Relaxed structures: AlAs0.125P0.875/In0.3125Al0.6875As0.8125P0.1875 on GaAs(001)

Each layer is strained to the substrate's lattice, and an alloy is one quasirandom cell.

A superlattice of the two layers (Al39As24In9P24), relaxed in r2SCAN:
96
Lattice="7.9917 0 0 0 7.9917 0 0 0 33.5302" pbc="T T T"
Al 4.023 0.021 0.676
Al 0.005 4.033 0.662
Al 3.983 3.979 0.698
Al 7.955 7.961 0.665
P 1.981 4.022 2.012
P 6.003 4.006 1.987
As 1.986 7.967 2.031
P 5.997 7.985 2.009
Al 1.945 2.044 3.336
Al 6.04 2.006 3.3
Al 5.991 5.988 3.336
Al 1.995 5.949 3.399
As 4.002 2.007 4.663
P 7.98 2.007 4.678
P 4.008 5.986 4.68
P 7.975 5.987 4.677
Al 4.002 4.034 6.029
Al 7.982 4 5.995
Al 3.996 7.954 6.019
Al 7.988 7.989 5.985
P 1.988 4.004 7.312
P 6.001 4.003 7.313
P 1.987 7.986 7.315
P 6.002 7.987 7.317
Al 1.994 2.002 8.621
Al 5.996 2.008 8.611
Al 1.988 5.992 8.633
Al 6.002 5.986 8.622
P 4.004 2.009 9.918
P 7.983 2.016 9.933
P 4.003 5.985 9.924
P 7.984 5.979 9.94
Al 4.04 0.004 11.209
Al 7.948 0 11.209
Al 4.002 3.995 11.252
Al 7.986 4 11.279
As 1.996 0.004 12.546
P 2.013 3.999 12.579
P 5.979 4.003 12.594
P 5.996 7.99 12.56
Al 1.978 2.029 13.911
Al 6.015 1.988 13.883
Al 2.012 5.971 13.913
Al 5.981 6.01 13.906
P 7.987 2.003 15.186
P 0.007 5.988 15.16
P 3.989 6.085 15.239
As 4.003 1.908 15.289
In 0.015 4.006 16.714
In 3.989 4.056 16.748
Al 3.98 7.926 16.731
In 0.026 7.98 16.709
As 5.907 7.882 18.209
As 6.01 4.092 18.325
As 2.096 7.979 18.29
As 1.993 3.997 18.385
Al 2.052 1.974 19.731
Al 2.001 6.008 19.745
In 5.953 1.963 19.766
Al 5.997 6.017 19.76
As 0.122 1.985 21.211
P 3.879 1.992 21.208
As 0.007 6.006 21.185
As 3.993 5.994 21.166
Al 3.959 0.041 22.536
Al 3.962 3.95 22.536
Al 0.037 0.005 22.61
Al 0.037 3.989 22.611
As 5.969 0.107 23.905
As 5.962 3.887 23.929
As 2.04 3.998 24.044
As 2.027 7.986 24.021
Al 2.057 1.979 25.445
Al 5.926 1.98 25.446
Al 2.068 6.009 25.44
In 5.928 6.007 25.433
P 3.987 1.899 26.844
As 7.989 1.991 26.754
As 0.11 5.993 26.836
P 3.881 6.094 26.92
Al 3.954 0.01 28.312
In 3.948 3.985 28.313
In 0.04 0.02 28.429
In 0.054 3.968 28.415
As 5.86 7.909 29.822
As 5.964 4.081 29.904
As 2.137 0.037 29.961
As 2.04 3.964 30.066
Al 5.954 6.012 31.336
In 5.924 1.984 31.391
Al 2.034 6.021 31.364
Al 2.072 1.975 31.458
As 7.978 6.01 32.723
As 4.005 5.993 32.812
As 0.077 1.99 32.854
P 3.916 2.001 32.925
